Relaxed structures from a DFT study of a free-standing (001) film of 2 cation layers cut from antipolar orthorhombic (Pbca) ZrO2; indexed on a 10.1 × 5.3 × 5.1 Å cell, bare

They can include metastable forms, forms that only their symmetry keeps from distorting, and reference structures, such as a clean host or a free molecule. Many lattices were held, and may come from another functional. Learned potentials proposed many of the starting structures, and made any amorphous part.

A film (16 O and 8 Zr atoms), relaxed in r2SCAN+rVV10:
24
Lattice="5.2627 0 0 0 10.0684 0 0 0 18.7" pbc="T T F"
O 1.109 0.463 7.017
O 3.853 2.45 7.039
O 1.591 4.843 7.088
O 0.379 7.902 7.354
Zr 5.012 1.327 8.11
Zr 2.769 3.708 8.121
Zr 1.852 9.015 8.06
Zr 0.672 6.18 8.258
O 2.494 7.163 8.676
O 4.315 4.922 8.837
O 1.248 2.487 8.948
O 3.639 9.937 8.953
O 1.007 9.937 9.747
O 3.879 2.487 9.752
O 1.684 4.922 9.863
O 5.126 7.163 10.024
Zr 3.304 6.181 10.442
Zr 2.381 1.327 10.59
Zr 0.138 3.708 10.58
Zr 4.483 9.015 10.64
O 3.01 7.902 11.346
O 4.223 4.844 11.613
O 3.741 0.464 11.683
O 1.222 2.45 11.662

A film (16 O and 8 Zr atoms), relaxed in r2SCAN+rVV10:
24
Lattice="5.2627 0 0 0 10.0684 0 0 0 18.8" pbc="T T F"
O 4.144 5.079 7.01
O 1.51 10.019 7.012
O 1.779 6.944 7.728
O 4.41 8.153 7.734
Zr 5.159 6.392 8.16
Zr 2.526 8.705 8.16
Zr 0.52 1.065 8.286
Zr 3.151 3.966 8.283
O 2.151 2.177 8.629
O 4.78 2.853 8.63
O 3.965 0.25 9.159
O 1.334 4.78 9.16
O 3.936 5.283 9.64
O 1.305 9.813 9.641
O 0.49 7.21 10.17
O 3.12 7.886 10.171
Zr 2.12 6.097 10.517
Zr 4.751 8.998 10.514
Zr 2.745 1.358 10.639
Zr 0.112 3.671 10.64
O 0.862 1.911 11.066
O 3.493 3.119 11.072
O 3.761 0.044 11.788
O 1.128 4.984 11.79

A film (16 O and 8 Zr atoms), relaxed in r2SCAN+rVV10 with its symmetry held:
24
Lattice="5.2627 0 0 0 10.0684 0 0 0 18.5" pbc="T T F"
O 4.261 2.271 7.001
O 1.63 4.788 7.001
O 4.261 7.305 7.001
O 1.63 9.823 7.001
Zr 0.336 0.966 7.872
Zr 2.967 3.483 7.872
Zr 0.336 6 7.872
Zr 2.967 8.517 7.872
O 1.482 2.392 8.706
O 4.114 4.909 8.706
O 1.482 7.426 8.706
O 4.114 9.943 8.706
O 1.149 0.125 9.794
O 3.78 2.642 9.794
O 1.149 5.159 9.794
O 3.78 7.676 9.794
Zr 2.296 1.551 10.628
Zr 4.927 4.068 10.628
Zr 2.296 6.585 10.628
Zr 4.927 9.102 10.628
O 3.633 0.246 11.499
O 1.002 2.763 11.499
O 3.633 5.28 11.499
O 1.002 7.797 11.499

A film (16 O and 8 Zr atoms), relaxed in r2SCAN+rVV10:
24
Lattice="5.2627 0 0 0 10.0684 0 0 0 19" pbc="T T F"
O 3.574 4.558 6.992
O 1.258 2.364 7.171
O 4.343 10.028 7.428
O 2.849 7.212 7.822
Zr 4.391 5.995 8.07
Zr 2.352 3.609 8.184
Zr 0.201 1.222 8.374
Zr 3.4 8.861 8.744
O 0.844 4.985 8.799
O 3.901 2.499 9.052
O 5.24 7.637 9.129
O 1.757 0.063 9.186
O 3.491 5.14 9.718
O 1.261 2.538 9.913
O 4.404 0.139 10.196
Zr 1.569 6.313 10.362
O 2.584 8.05 10.5
Zr 4.977 3.786 10.608
Zr 2.812 1.422 10.817
Zr 0.758 9.067 10.949
O 1.077 4.791 11.519
O 0.445 7.336 11.691
O 3.898 2.71 11.809
O 1.706 0.37 12.008

A film (16 O and 8 Zr atoms), relaxed in r2SCAN+rVV10:
24
Lattice="5.2627 0 0 0 10.0684 0 0 0 18.8" pbc="T T F"
O 4.423 10.048 6.992
O 1.519 2.71 7.111
O 3.945 5.386 7.182
O 1.271 7.626 7.24
Zr 2.861 8.896 7.603
Zr 0.331 1.308 8.043
Zr 2.775 3.967 8.032
Zr 5.256 6.483 8.274
O 2.023 0.22 8.574
O 4.135 2.615 8.736
O 1.276 5.068 8.939
O 3.683 7.77 9.051
O 4.795 0.264 9.745
O 1.444 2.48 9.794
O 3.844 5.054 9.796
O 0.801 7.402 10.149
Zr 3.084 1.323 10.367
Zr 0.029 3.753 10.546
Zr 2.297 6.116 10.733
Zr 4.468 8.591 10.838
O 2.92 9.768 11.426
O 4.074 2.585 11.516
O 1.208 4.831 11.705
O 3.564 7.127 11.808
